Relaxed structures from a DFT study of these cases:
- an O vacancy with added N near the interface of amorphous HfO2 on amorphous In2O3
- an O vacancy near the interface of amorphous HfO2 on amorphous In2O3

They can include metastable forms and reference structures, such as a clean host or a free molecule. Learned potentials proposed many of the starting structures, and made any amorphous part.

A periodic cell (Hf40In52NO157, net moment 1 μB), relaxed in r2SCAN:
250
Lattice="11 0 0 0 11 0 0 0 26.2338" pbc="T T T"
O 10.895 9.503 0.01
Hf 7.722 8.151 0.217
O 5.843 9.5 0.242
Hf 5.506 5.545 0.283
O 9.528 7.176 0.283
O 10.96 4.585 0.422
O 3.826 6.513 0.519
In 9.838 0.241 0.639
O 1.067 0.86 0.555
O 7.737 0.871 0.74
In 1.765 5.721 0.661
O 2.706 3.708 0.983
O 2.791 9.722 1.111
In 5.721 0.382 1.373
In 0.757 2.914 1.39
In 4.312 8.337 1.429
O 3.777 1.315 1.584
O 6.435 7.24 1.615
O 8.661 9.357 1.67
O 9.9 1.999 1.888
In 10.72 8.373 1.91
In 7.931 2.897 2.02
O 5.547 4.661 2.061
O 1.512 7.32 2.103
In 2.121 0.192 2.451
O 6.098 2.062 2.616
In 4.183 3.119 2.687
O 1.022 4.816 2.884
O 8.24 4.775 2.973
O 0.187 10.241 3.071
O 5.587 10.207 3.196
O 1.362 2.001 3.278
In 7.454 9.249 3.325
In 6.481 5.984 3.409
O 4.236 7.552 3.41
In 10.137 5.365 3.563
O 10.06 7.482 3.74
In 2.342 6.505 3.819
In 10.278 1.469 3.922
O 8.244 2.068 4.077
O 3.486 4.579 4.162
O 7.178 7.612 4.455
O 2.658 10.632 4.509
In 6.313 1.026 4.56
O 4.33 2.082 4.636
In 1.581 3.639 4.655
O 10.438 3.472 4.756
In 4.201 9.119 4.837
O 7.882 10.517 4.899
In 0.787 9.658 5.055
O 2.213 8.101 5.304
O 6.394 5.093 5.381
In 8.292 3.643 5.495
O 9.227 5.532 5.627
O 1.305 5.618 5.592
In 8.974 7.561 5.616
O 10.696 0.517 5.706
In 4.764 3.827 5.811
O 5.081 10.76 6.101
In 3.211 0.928 6.168
O 6.684 2.48 6.188
O 1.803 2.579 6.451
O 10.358 8.944 6.472
O 4.59 8.038 6.641
In 8.952 10.587 6.648
In 10.759 4.969 6.964
In 2.614 6.788 7.027
In 6.017 6.487 7.058
O 7.603 7.986 7.118
O 4.198 5.329 7.263
O 4.218 2.467 7.407
O 9.628 3.179 7.46
In 0.331 1.594 7.578
O 1.904 10.889 7.647
In 5.673 9.506 7.849
In 6.04 1.552 7.897
O 7.388 10.886 8.042
O 1.53 5.012 8.177
O 10.002 6.452 8.277
O 10.066 0.153 8.385
In 2.874 3.529 8.578
O 7.249 5.277 8.58
O 1.63 7.718 8.605
In 0.326 9.336 8.568
O 4.765 0.195 8.952
In 8.201 7.276 9.063
O 5.995 7.83 9.059
In 8.636 3.628 9.333
O 1.44 2.126 9.396
O 6.651 2.598 9.6
In 2.733 0.068 9.723
In 0.586 6.096 9.678
O 9.499 8.897 9.66
In 8.619 10.911 9.99
In 5.925 4.719 10.107
O 4.033 3.966 10.208
O 10.302 4.483 10.19
O 0.994 10.122 10.485
O 9.249 1.934 10.65
O 3.637 9.221 10.624
O 6.694 10.28 10.836
In 5.544 1.077 10.886
In 0.282 2.844 11.069
In 5.546 8.447 11.053
O 7.843 7.455 11.2
O 3.549 1.179 11.358
N 5.121 6.328 11.386
O 0.54 7.204 11.439
O 7.566 4.475 11.465
O 1.595 4.722 11.5
In 9.722 8.345 11.756
In 1.986 8.753 11.762
In 3.542 5.095 12.032
O 9.037 10.336 12.044
In 8.248 2.77 12.482
O 6.707 1.366 12.551
O 0.894 1.582 12.742
In 7.6 6.122 12.769
O 10.212 3.7 12.919
In 0.166 5.534 12.896
In 2.985 2.141 13.107
O 4.511 3.545 13.134
O 5.846 8.799 13.175
In 7.192 10.398 13.18
O 0.247 9.075 13.306
O 9.5 6.867 13.357
In 10.457 10.996 13.364
O 3.105 8.755 13.547
O 9.244 1.596 14.023
O 3.907 5.941 14.112
O 1.659 3.85 14.179
O 7.252 3.609 14.313
O 6.44 6.197 14.47
O 3.647 0.863 14.581
Hf 0.134 2.632 14.607
Hf 4.647 7.935 14.646
O 8.793 9.337 14.649
O 0.72 6.351 14.745
In 2.262 10.259 14.748
Hf 5.369 4.272 14.834
O 0.557 0.503 15.134
Hf 10.442 8.028 15.111
O 6.907 0.347 15.151
Hf 2.397 5.469 15.514
Hf 7.948 2.185 15.642
O 9.724 3.61 15.695
O 1.216 8.749 15.736
O 6.238 8.447 15.836
O 3.594 3.818 15.936
O 3.869 9.669 16.076
Hf 4.926 0.539 16.193
O 9.17 6.491 16.193
O 5.901 2.557 16.279
O 3.394 7.106 16.295
Hf 7.162 6.842 16.48
Hf 8.097 10.034 16.47
O 9.17 0.79 16.585
O 0.929 2.422 16.594
O 5.763 5.315 16.68
O 10.043 9.281 16.887
Hf 9.4 4.722 17.297
Hf 0.133 0.736 17.382
O 1.755 5.024 17.377
Hf 2.356 8.483 17.364
O 8.065 3.198 17.507
O 6.269 10.683 17.48
O 3.676 1.123 17.621
Hf 2.592 3.089 17.655
O 7.835 8.329 17.773
O 1.526 10.355 17.887
Hf 6.265 3.951 18.011
O 0.71 7.453 18.128
O 7.66 5.599 18.257
O 4.423 3.413 18.555
O 10.624 4.434 18.787
Hf 9.985 8.589 18.829
O 8.516 10.337 18.812
O 1.523 1.638 18.947
O 10.112 1.526 19.027
Hf 6.6 9.64 19.124
O 3.207 9.003 19.201
Hf 2.943 0.112 19.372
Hf 1.234 5.804 19.365
O 5.851 7.807 19.386
O 2.15 3.862 19.637
O 3.176 6.242 19.576
O 9.089 7.166 19.895
O 4.987 10.692 19.906
Hf 0.26 2.901 20.123
O 6.155 4.442 20.086
Hf 7.166 6.377 20.224
O 10.534 9.879 20.26
Hf 8.971 0.566 20.413
Hf 4.113 3.636 20.526
Hf 4.047 7.636 20.535
O 7.23 1.767 20.58
O 0.529 7.406 20.644
O 3.685 1.671 20.783
O 7.212 10.211 21.051
O 0.312 4.892 21.178
O 1.96 10.711 21.214
O 9.606 2.46 21.329
O 8.455 5.107 21.293
Hf 5.65 0.744 21.529
O 5.505 6.622 21.535
Hf 0.878 9.067 21.748
Hf 7.475 3.455 21.821
Hf 9.926 6.508 21.838
O 1.11 2.438 21.985
O 3.227 4.703 21.969
O 7.828 7.571 21.982
O 5.4 2.82 22.142
O 2.808 8.017 22.075
O 9.35 0.097 22.366
O 10.034 8.502 22.644
O 4.28 10.897 22.723
Hf 2.505 1.043 22.811
Hf 8.067 9.537 22.878
Hf 1.344 4.427 23.013
O 6.494 4.75 23.199
O 0.648 6.429 23.216
Hf 10.259 1.755 23.276
Hf 6.551 6.769 23.396
O 6.808 0.29 23.503
O 8.244 2.742 23.498
Hf 4.467 4.384 23.607
O 6.183 8.801 23.638
O 0.846 0.561 23.817
O 3.015 2.807 23.8
O 1.175 9.002 23.839
O 9.195 6.266 23.893
O 10.784 3.626 24.003
O 4.625 6.406 24.041
Hf 2.651 7.284 24.052
O 2.533 5.21 24.477
Hf 5.055 10.286 24.536
Hf 10.483 7.853 24.697
O 8.594 9.001 24.797
O 3.169 0.431 24.858
O 3.538 8.91 24.927
O 9.388 1.085 25.01
Hf 7.462 1.744 25.093
In 9.408 4.715 25.298
O 6.931 6.536 25.438
O 4.982 3.887 25.512
Hf 1.795 10.111 25.544
O 5.504 1.136 25.559
O 1.269 7.322 25.615
In 3.551 2.256 25.868
O 7.875 3.553 26.155

A periodic cell (Hf40In52NO157, charge +4, net moment 1 μB), relaxed in HSE06:
250
Lattice="11 0 0 0 11 0 0 0 26.2338" pbc="T T T"
O 10.896 9.518 0.04
Hf 5.37 5.503 0.138
O 9.519 7.222 0.321
Hf 7.75 8.219 0.26
O 5.795 9.516 0.294
O 10.948 4.567 0.465
In 9.817 0.234 0.614
O 1.099 0.872 0.559
O 3.773 6.523 0.602
In 1.715 5.727 0.694
O 7.715 0.886 0.755
O 2.721 3.704 0.978
O 2.754 9.712 1.124
In 5.72 0.391 1.402
In 0.783 2.893 1.396
In 4.29 8.36 1.4
O 3.796 1.324 1.611
O 8.683 9.428 1.733
O 9.954 1.939 1.888
O 5.577 4.694 1.938
O 6.601 7.495 1.86
In 10.69 8.404 1.933
In 7.98 2.783 1.968
O 1.402 7.262 2.172
In 2.128 0.184 2.435
O 6.113 2.087 2.663
In 4.226 3.148 2.652
O 1.071 4.752 2.908
O 8.355 4.611 3.008
In 6.685 5.886 3.221
O 0.235 10.211 3.157
O 1.385 1.959 3.316
In 7.391 9.089 3.334
O 5.619 10.244 3.298
O 4.172 7.63 3.38
In 10.221 5.328 3.549
O 9.942 7.415 3.695
In 2.388 6.493 3.81
In 10.339 1.384 3.912
O 8.309 1.906 4.045
O 3.517 4.562 4.152
In 6.387 0.968 4.542
O 2.692 10.594 4.511
O 7.134 7.446 4.577
O 4.328 2.079 4.677
In 1.629 3.597 4.664
O 10.483 3.405 4.789
In 4.217 9.15 4.797
O 7.865 10.317 4.971
O 6.443 4.93 5.13
In 0.852 9.609 5.095
In 8.301 3.597 5.303
O 2.272 8.053 5.372
O 9.252 5.471 5.634
O 1.348 5.569 5.596
In 9.071 7.509 5.606
O 10.698 0.444 5.739
In 4.811 3.801 5.749
In 3.22 0.912 6.078
O 6.759 2.437 6.162
O 5.144 10.926 6.226
In 6.154 6.629 6.381
O 1.926 2.57 6.532
O 10.426 8.858 6.502
O 4.738 8.168 6.582
In 8.993 10.478 6.657
In 10.782 4.877 6.94
In 2.639 6.702 7.026
O 4.489 5.472 7.136
O 7.667 7.904 7.141
In 0.325 1.479 7.527
O 9.809 3.037 7.498
O 1.966 10.961 7.57
In 6.021 1.309 7.718
O 4.464 2.789 7.661
In 5.797 9.348 7.952
O 1.583 4.986 8.146
O 7.452 10.747 8.105
O 7.433 5.05 8.313
O 10.111 6.413 8.267
O 10.152 10.92 8.472
In 2.729 3.414 8.616
O 1.707 7.619 8.627
In 0.274 9.078 8.637
In 5.639 4.351 8.897
In 8.217 6.994 8.971
O 4.724 10.98 8.983
In 8.657 3.473 9.221
O 6.127 7.73 9.244
O 1.377 2.044 9.428
O 6.644 2.423 9.425
In 2.652 0.239 9.573
In 0.644 5.985 9.71
O 9.429 8.648 9.84
O 4.022 4.328 10.039
In 8.626 10.745 10.018
O 10.285 4.397 10.132
O 1.428 9.821 10.392
O 9.218 1.867 10.648
In 5.586 0.95 10.747
O 6.658 10.098 10.864
In 0.241 2.868 11.093
O 3.597 1.204 11.21
O 7.441 4.443 11.162
O 7.759 6.66 11.181
In 5.725 8.162 11.186
O 3.8 7.271 11.37
O 1.663 4.679 11.46
O 0.545 7.132 11.459
In 2.095 8.521 11.841
In 3.649 5.274 11.877
N 7.755 5.513 11.874
In 9.754 8.25 11.894
O 9.001 10.246 12.071
In 8.164 2.651 12.355
O 6.641 1.28 12.452
O 0.96 1.855 12.765
In 3.067 2.208 12.961
O 10.011 3.971 12.997
In 0.425 5.56 12.97
O 4.439 3.744 13.057
O 5.884 8.681 13.165
In 7.117 10.353 13.186
O 0.248 9.101 13.314
O 9.661 6.929 13.487
O 3.162 9.085 13.482
In 10.209 10.871 13.664
O 9.247 1.688 13.959
In 8.521 5.29 14.03
O 7.227 3.526 14.141
O 4.044 6.083 14.188
O 1.507 4.105 14.254
O 3.653 1.025 14.527
Hf 0.112 2.728 14.6
O 6.713 5.984 14.732
Hf 4.535 8.133 14.734
O 8.833 9.45 14.651
In 2.249 10.455 14.739
Hf 5.336 4.368 14.85
O 0.831 6.53 14.805
O 6.9 0.37 15.108
O 0.537 0.625 15.109
Hf 10.517 8.089 15.181
Hf 7.91 2.187 15.629
O 9.571 3.781 15.592
Hf 2.453 5.569 15.582
O 1.233 8.948 15.74
O 6.215 8.462 15.799
O 3.562 3.865 15.891
O 3.889 9.797 15.993
Hf 4.895 0.637 16.187
O 5.894 2.632 16.204
O 9.086 6.455 16.176
O 3.357 7.272 16.32
O 9.158 0.836 16.533
Hf 8.064 10.063 16.507
O 0.811 2.545 16.587
Hf 7.037 6.853 16.595
O 5.607 5.347 16.808
O 10 9.29 16.908
Hf 0.102 0.825 17.421
Hf 9.328 4.742 17.376
O 1.79 5.099 17.402
Hf 2.255 8.566 17.434
O 8.017 3.21 17.48
O 6.251 10.75 17.453
O 3.602 1.167 17.57
Hf 2.549 3.144 17.655
O 7.79 8.381 17.784
O 1.467 10.424 17.938
Hf 6.218 3.97 18.057
O 0.656 7.501 18.12
O 7.635 5.596 18.299
O 4.387 3.382 18.554
O 10.619 4.478 18.789
O 8.477 10.391 18.792
O 1.491 1.714 18.913
Hf 9.922 8.629 18.877
O 10.08 1.571 19.031
Hf 6.554 9.693 19.13
O 3.195 9.071 19.204
Hf 2.914 0.167 19.402
Hf 1.216 5.848 19.397
O 5.829 7.846 19.415
O 2.129 3.909 19.633
O 3.136 6.324 19.594
O 9.009 7.217 19.922
O 4.968 10.759 19.892
Hf 0.233 2.944 20.149
O 6.079 4.488 20.102
Hf 7.105 6.419 20.31
O 10.472 9.918 20.29
Hf 8.939 0.593 20.43
Hf 4.07 3.644 20.524
O 7.198 1.793 20.592
O 0.46 7.445 20.644
Hf 4.019 7.693 20.57
O 3.633 1.687 20.807
O 7.189 10.222 21.047
O 0.291 4.915 21.181
O 1.919 10.726 21.203
O 9.586 2.464 21.336
O 8.427 5.119 21.289
Hf 5.631 0.763 21.551
O 5.46 6.701 21.616
Hf 7.449 3.473 21.837
Hf 0.832 9.092 21.778
Hf 9.88 6.529 21.865
O 1.081 2.458 21.987
O 3.197 4.721 21.957
O 7.804 7.56 22.038
O 5.365 2.842 22.139
O 2.749 8.028 22.094
O 9.304 0.113 22.377
O 9.999 8.51 22.67
O 4.254 10.893 22.717
Hf 2.483 1.056 22.807
Hf 8.039 9.552 22.899
Hf 1.311 4.434 23.019
O 6.473 4.772 23.201
O 0.581 6.428 23.238
Hf 10.233 1.752 23.283
O 6.763 0.298 23.491
O 8.213 2.736 23.495
Hf 6.561 6.774 23.49
Hf 4.431 4.371 23.566
O 6.182 8.802 23.693
O 0.823 0.552 23.798
O 2.98 2.812 23.796
O 9.125 6.27 23.949
O 1.144 8.989 23.867
O 10.761 3.622 24.014
Hf 2.614 7.291 24.074
O 4.649 6.354 24.192
O 2.522 5.221 24.446
Hf 5.027 10.293 24.539
Hf 10.457 7.855 24.721
O 3.152 0.435 24.848
O 8.594 9.038 24.821
O 3.513 8.909 24.946
O 9.353 1.08 25.011
Hf 7.433 1.748 25.086
In 9.422 4.687 25.309
O 4.962 3.81 25.45
Hf 1.777 10.123 25.548
O 5.492 1.109 25.58
O 6.87 6.592 25.579
O 1.247 7.301 25.63
In 3.526 2.229 25.866
O 7.901 3.525 26.151

A periodic cell (Hf40In52NO157, charge +3, net moment 2 μB), relaxed in HSE06:
250
Lattice="11 0 0 0 11 0 0 0 26.2338" pbc="T T T"
O 10.906 9.511 0.05
Hf 7.727 8.167 0.247
Hf 5.488 5.577 0.267
O 9.526 7.199 0.328
O 5.829 9.51 0.282
O 10.954 4.564 0.468
O 3.799 6.525 0.542
In 9.835 0.237 0.632
O 1.079 0.854 0.576
O 7.745 0.875 0.748
In 1.748 5.705 0.698
O 2.708 3.698 0.989
O 2.79 9.721 1.143
In 5.733 0.387 1.387
In 0.776 2.882 1.38
In 4.3 8.34 1.421
O 3.796 1.32 1.602
O 6.437 7.241 1.629
O 8.666 9.363 1.708
O 9.934 1.967 1.897
In 10.723 8.367 1.928
In 7.965 2.84 1.99
O 5.541 4.678 2.045
O 1.494 7.292 2.142
In 2.144 0.182 2.467
O 6.119 2.075 2.627
In 4.214 3.123 2.672
O 1.039 4.797 2.904
O 8.226 4.668 3.119
O 0.231 10.198 3.111
O 5.633 10.226 3.237
O 1.374 1.973 3.292
In 7.467 9.221 3.344
In 6.453 5.989 3.384
O 4.248 7.553 3.409
In 10.163 5.342 3.555
O 10.041 7.428 3.737
In 2.376 6.478 3.815
In 10.32 1.445 3.923
O 8.284 1.96 4.045
O 3.506 4.537 4.171
In 6.357 0.981 4.52
O 7.181 7.577 4.465
O 2.705 10.566 4.512
O 4.355 2.038 4.636
In 1.6 3.616 4.634
O 10.449 3.455 4.769
In 4.24 9.077 4.854
O 7.893 10.439 4.945
In 0.832 9.592 5.046
In 8.211 3.676 5.252
O 6.348 5.058 5.339
O 2.263 8.05 5.338
O 1.324 5.577 5.597
In 8.975 7.513 5.599
O 10.752 0.475 5.701
O 9.209 5.483 5.668
In 4.779 3.74 5.802
In 3.238 0.903 6.093
O 6.707 2.469 6.147
O 5.141 10.756 6.147
O 1.878 2.578 6.442
O 10.375 8.882 6.459
O 4.677 7.972 6.642
In 9.046 10.568 6.614
In 10.771 4.865 6.915
In 6.029 6.369 7.003
In 2.596 6.701 7.011
O 7.609 7.819 7.166
O 4.198 5.232 7.267
In 0.392 1.539 7.527
O 4.266 2.375 7.486
O 9.804 3.028 7.487
O 1.942 10.903 7.561
In 6.043 1.308 7.718
In 5.837 9.335 7.816
O 7.481 10.774 7.987
O 1.512 4.96 8.184
O 10.078 6.364 8.258
O 10.198 0.017 8.416
In 2.909 3.556 8.488
O 7.305 5.088 8.552
O 1.642 7.623 8.587
In 0.346 9.188 8.556
O 4.778 10.919 8.938
In 8.303 7.053 9.03
O 6.024 7.651 9.121
In 8.729 3.419 9.222
O 1.527 2.119 9.398
In 2.715 0.265 9.508
O 6.69 2.342 9.469
In 0.591 6.01 9.71
O 9.549 8.743 9.758
In 5.988 4.313 9.914
In 8.776 10.79 9.997
O 4.04 4.149 10.195
O 10.243 4.402 10.172
O 1.383 9.931 10.373
O 9.296 1.817 10.634
O 6.87 10.126 10.601
In 5.683 0.813 10.736
O 3.384 7.499 10.777
In 6.163 8.25 11.05
In 0.303 2.856 11.087
O 3.705 0.905 11.244
O 7.881 7.052 11.229
O 1.527 4.708 11.445
N 4.257 6.892 11.393
O 7.36 4.252 11.466
O 0.442 7.121 11.486
In 9.609 8.198 11.858
In 1.758 8.708 11.947
In 3.43 4.846 12.094
O 8.991 10.218 12.142
In 8.25 2.578 12.407
O 6.697 1.194 12.476
O 1.063 1.732 12.738
O 10.106 3.713 12.89
In 3.145 1.814 12.971
In 0.194 5.492 13.003
In 7.81 5.626 12.956
O 5.852 8.814 12.98
O 4.476 3.38 13.106
O 9.46 6.764 13.446
O 0.153 8.982 13.359
In 7.167 10.365 13.367
O 3.119 8.853 13.474
In 10.225 10.789 13.733
O 9.26 1.596 14.026
O 3.791 5.802 13.966
O 7.297 3.642 14.241
O 1.488 4.081 14.199
O 6.276 6.129 14.254
Hf 4.656 7.703 14.361
O 3.784 0.756 14.567
Hf 0.171 2.642 14.571
O 8.805 9.396 14.748
Hf 5.319 4.192 14.831
O 0.69 6.429 14.84
In 2.325 10.261 14.85
O 0.625 0.527 15.093
O 6.968 0.376 15.221
Hf 10.428 7.975 15.263
Hf 2.363 5.497 15.547
O 6.019 8.369 15.586
Hf 7.992 2.247 15.659
O 9.727 3.613 15.707
O 1.174 8.845 15.802
O 3.561 3.823 15.894
O 3.387 7.216 16.069
O 5.919 2.613 16.223
O 9.053 6.49 16.165
Hf 4.929 0.57 16.312
Hf 7.061 6.916 16.447
O 3.733 9.876 16.405
O 0.989 2.462 16.545
O 9.265 0.836 16.599
O 5.755 5.323 16.59
Hf 8.155 10.123 16.633
O 9.938 9.076 17.005
Hf 9.365 4.764 17.303
O 1.825 5.078 17.412
Hf 2.427 8.547 17.381
Hf 0.192 0.85 17.468
O 8.047 3.238 17.512
O 6.336 10.823 17.551
O 3.676 1.236 17.685
Hf 2.607 3.127 17.691
O 7.462 8.419 17.653
Hf 6.266 4.034 18.021
O 1.398 10.331 18.043
O 0.79 7.448 18.127
O 7.607 5.668 18.238
O 4.426 3.535 18.547
O 10.635 4.488 18.751
O 8.569 10.28 18.842
O 1.519 1.7 18.947
Hf 10.232 8.632 19.013
O 10.11 1.576 19.052
O 3.218 9.031 19.237
Hf 6.591 9.674 19.179
Hf 2.945 0.139 19.434
Hf 1.269 5.836 19.375
O 5.835 7.871 19.508
O 3.196 6.287 19.606
O 2.157 3.897 19.653
O 9.047 7.303 19.862
O 4.989 10.733 19.933
O 6.175 4.485 20.088
Hf 0.25 2.968 20.153
Hf 7.166 6.431 20.265
O 10.571 10.005 20.413
Hf 8.981 0.586 20.457
Hf 4.131 3.682 20.538
O 7.246 1.803 20.615
O 0.48 7.536 20.608
Hf 4.043 7.67 20.603
O 3.696 1.715 20.787
O 7.233 10.251 21.071
O 0.315 4.958 21.158
O 2.008 10.738 21.249
O 8.479 5.158 21.282
O 9.622 2.486 21.351
Hf 5.667 0.79 21.557
O 5.499 6.632 21.584
Hf 7.491 3.503 21.841
Hf 9.921 6.57 21.874
Hf 0.905 9.129 21.858
O 1.125 2.492 21.989
O 3.241 4.73 21.975
O 7.844 7.585 22.023
O 5.413 2.868 22.139
O 2.789 8.054 22.128
O 9.31 0.153 22.415
O 10.037 8.541 22.697
O 4.294 10.952 22.75
Hf 2.526 1.099 22.83
Hf 8.066 9.574 22.922
Hf 1.353 4.473 23.007
O 6.51 4.785 23.21
O 0.677 6.482 23.174
Hf 10.27 1.787 23.296
Hf 6.539 6.801 23.431
O 6.806 0.318 23.526
O 8.254 2.774 23.515
Hf 4.475 4.409 23.617
O 6.182 8.835 23.651
O 0.855 0.569 23.781
O 3.046 2.835 23.817
O 9.251 6.274 23.929
O 1.174 9.011 23.922
O 10.808 3.657 24.009
O 4.637 6.419 24.112
Hf 2.643 7.299 24.11
O 2.541 5.226 24.464
Hf 5.05 10.312 24.556
Hf 10.478 7.873 24.746
O 8.59 9.02 24.834
O 3.169 0.467 24.879
O 9.405 1.12 25.031
O 3.533 8.94 24.966
Hf 7.474 1.761 25.098
In 9.44 4.704 25.308
O 5.001 3.901 25.515
O 6.941 6.561 25.458
O 5.518 1.146 25.585
O 1.241 7.267 25.638
Hf 1.806 10.154 25.586
In 3.59 2.277 25.879
O 7.917 3.555 26.178

A periodic cell (Hf40In52NO157, charge +3, net moment 2 μB), relaxed in HSE06:
250
Lattice="11 0 0 0 11 0 0 0 26.2338" pbc="T T T"
O 10.863 9.507 0.026
Hf 7.714 8.155 0.223
Hf 5.61 5.473 0.326
O 9.514 7.189 0.299
O 5.793 9.48 0.303
O 10.981 4.542 0.382
In 1.801 5.652 0.462
O 3.9 6.418 0.52
In 9.802 0.239 0.638
O 1.024 0.825 0.607
O 7.695 0.898 0.751
O 2.675 3.651 0.998
O 2.733 9.639 1.155
In 4.272 8.272 1.346
In 5.691 0.345 1.407
In 0.711 2.888 1.43
O 3.737 1.253 1.606
O 6.509 7.152 1.618
O 8.634 9.371 1.678
O 9.874 1.954 1.948
In 10.717 8.29 1.874
In 7.899 2.823 2.016
O 5.554 4.599 2.108
O 1.442 7.096 2.051
In 2.08 0.123 2.471
O 6.064 2.013 2.658
In 4.17 3.054 2.654
O 0.866 4.608 2.918
O 0.205 10.088 3.086
O 8.174 4.641 3.162
O 1.277 1.867 3.348
In 7.476 9.209 3.334
O 5.607 10.181 3.276
In 6.334 6.014 3.429
O 4.266 7.466 3.357
In 10.1 5.346 3.595
In 2.363 6.361 3.713
O 9.983 7.435 3.726
In 10.227 1.406 3.992
O 8.203 1.933 4.072
O 3.428 4.468 4.103
O 7.106 7.598 4.478
O 2.642 10.485 4.546
In 6.299 0.918 4.567
O 4.268 1.972 4.631
In 1.542 3.53 4.622
In 4.222 9.004 4.83
O 10.366 3.353 4.967
In 0.744 9.467 5.011
O 7.869 10.401 4.969
In 8.076 3.682 5.228
O 2.227 7.954 5.206
O 6.284 5.048 5.368
O 1.215 5.513 5.506
O 9.165 5.464 5.647
In 8.869 7.477 5.607
O 10.651 0.376 5.755
In 4.743 3.667 5.754
In 3.162 0.83 6.105
O 6.621 2.425 6.178
O 5.073 10.704 6.204
O 1.783 2.528 6.459
O 10.33 8.778 6.479
O 4.608 7.921 6.652
In 8.962 10.425 6.685
In 10.707 4.661 6.815
In 2.487 6.645 6.877
O 4.012 5.173 7.054
In 5.896 6.289 7.133
O 7.563 7.803 7.222
In 0.269 1.459 7.547
O 4.17 2.291 7.464
O 1.825 10.862 7.628
In 5.946 1.282 7.797
O 9.819 2.977 7.764
In 5.71 9.284 7.894
O 7.391 10.75 8.04
O 1.342 4.997 8.159
In 2.787 3.582 8.29
O 9.636 5.756 8.418
O 1.577 7.628 8.428
O 10.053 10.891 8.546
O 7.05 5.064 8.57
In 0.463 9.314 8.593
O 4.664 10.838 9.031
In 8.09 7.032 9.124
O 5.949 7.628 9.183
O 1.49 2.091 9.305
In 8.985 3.936 9.429
In 0.355 6.284 9.525
In 2.696 0.331 9.582
O 6.487 2.077 9.66
O 4.024 4.467 9.732
O 9.994 8.092 9.773
In 8.482 0.118 9.988
In 5.975 4.059 10.008
O 1.513 9.858 10.404
O 9.358 1.983 10.594
O 10.635 4.6 10.627
O 6.779 10.012 10.661
In 5.483 0.642 10.929
In 0.413 2.708 10.99
O 7.704 4.24 11.226
In 3.23 5.601 11.228
In 5.905 8.152 11.227
O 3.556 1.168 11.348
O 7.789 7.109 11.32
O 1.341 6.654 11.413
O 3.941 7.483 11.418
O 2.086 3.941 11.799
In 9.562 8.279 11.783
In 2.121 8.582 11.903
O 9.044 10.309 11.973
N 5.073 4.443 12.234
O 6.772 1.123 12.445
In 8.281 2.532 12.395
O 0.756 1.607 12.747
In 0.451 5.265 12.8
In 2.823 2.312 13.002
O 4.768 3.541 13.029
In 8.182 5.452 13
O 9.924 3.903 13.106
O 0.221 8.967 13.058
O 9.772 6.779 13.214
O 5.888 8.883 13.196
In 7.312 10.351 13.405
In 10.444 10.895 13.447
O 3.128 9.156 13.573
O 9.234 1.565 14.013
O 7.245 3.599 14.097
O 1.543 3.915 14.304
O 4.232 6.08 14.297
O 3.637 1.18 14.549
O 0.994 6.454 14.501
O 6.995 6.09 14.575
Hf 0.049 2.656 14.687
Hf 4.57 8.185 14.73
O 8.974 9.434 14.736
Hf 10.603 7.877 14.913
In 2.302 10.54 14.878
Hf 5.522 4.549 14.957
O 0.525 0.571 15.121
O 6.973 0.467 15.196
Hf 2.532 5.561 15.51
Hf 7.962 2.343 15.642
O 9.653 3.703 15.709
O 1.126 8.889 15.664
O 6.213 8.452 15.823
O 3.688 3.934 15.86
O 3.966 9.884 15.997
Hf 4.972 0.737 16.177
O 9.392 6.603 16.184
O 5.973 2.754 16.253
O 3.31 7.335 16.26
Hf 7.301 6.976 16.453
O 9.194 1.055 16.604
O 0.908 2.49 16.596
Hf 8.243 10.264 16.604
O 5.815 5.501 16.723
O 10.216 9.853 17.227
Hf 9.432 4.823 17.334
O 1.814 5.135 17.332
Hf 2.231 8.603 17.381
Hf 0.116 0.782 17.482
O 8.062 3.33 17.542
O 6.287 10.791 17.453
O 3.749 1.298 17.615
Hf 2.59 3.169 17.641
O 8.046 8.481 17.686
O 1.73 10.545 17.744
Hf 6.298 4.108 18.065
O 0.666 7.555 18.118
O 7.733 5.742 18.243
O 4.423 3.598 18.527
O 10.67 4.515 18.779
O 1.538 1.722 18.947
Hf 10.003 8.703 18.903
O 8.411 10.516 18.877
O 10.122 1.602 19.098
O 3.196 9.097 19.149
Hf 6.555 9.77 19.137
O 5.896 7.903 19.328
Hf 2.975 0.217 19.367
Hf 1.243 5.887 19.375
O 2.152 3.946 19.609
O 3.164 6.343 19.578
O 4.979 10.775 19.927
O 9.026 7.32 19.962
O 6.171 4.547 20.099
Hf 0.267 2.98 20.151
Hf 7.167 6.495 20.268
O 10.529 10.005 20.296
Hf 8.933 0.68 20.476
Hf 4.11 3.727 20.514
Hf 4.043 7.759 20.491
O 7.209 1.87 20.637
O 0.479 7.514 20.602
O 3.716 1.764 20.756
O 7.165 10.289 21.097
O 0.32 4.971 21.163
O 1.976 10.789 21.189
O 8.463 5.188 21.29
O 9.602 2.541 21.377
O 5.484 6.762 21.494
Hf 5.64 0.838 21.571
Hf 0.872 9.156 21.756
Hf 7.466 3.561 21.865
Hf 9.916 6.587 21.855
O 1.126 2.518 21.978
O 3.21 4.749 21.977
O 2.79 8.13 22.019
O 7.805 7.616 22.063
O 5.382 2.917 22.161
O 9.3 0.17 22.411
O 10.023 8.567 22.656
Hf 2.47 1.103 22.82
O 4.261 10.991 22.751
Hf 8.044 9.597 22.908
Hf 1.332 4.481 22.999
O 0.712 6.519 23.147
O 6.453 4.858 23.182
Hf 10.227 1.817 23.313
Hf 6.423 6.875 23.398
O 6.775 0.381 23.546
O 8.208 2.843 23.558
Hf 4.442 4.416 23.613
O 6.151 8.899 23.659
O 0.806 0.624 23.789
O 3.008 2.843 23.818
O 1.166 9.072 23.836
O 9.31 6.288 23.929
O 4.521 6.465 23.941
O 10.777 3.684 23.982
Hf 2.607 7.345 23.988
O 2.488 5.248 24.507
Hf 5.003 10.343 24.552
Hf 10.47 7.902 24.697
O 8.577 9.029 24.815
O 3.11 0.452 24.886
O 3.515 8.936 24.942
O 9.352 1.169 25.054
Hf 7.415 1.79 25.111
In 9.407 4.717 25.302
O 6.883 6.588 25.401
O 4.983 3.889 25.501
O 5.464 1.143 25.615
O 1.271 7.38 25.597
Hf 1.773 10.102 25.587
In 3.535 2.256 25.875
O 7.821 3.639 26.219
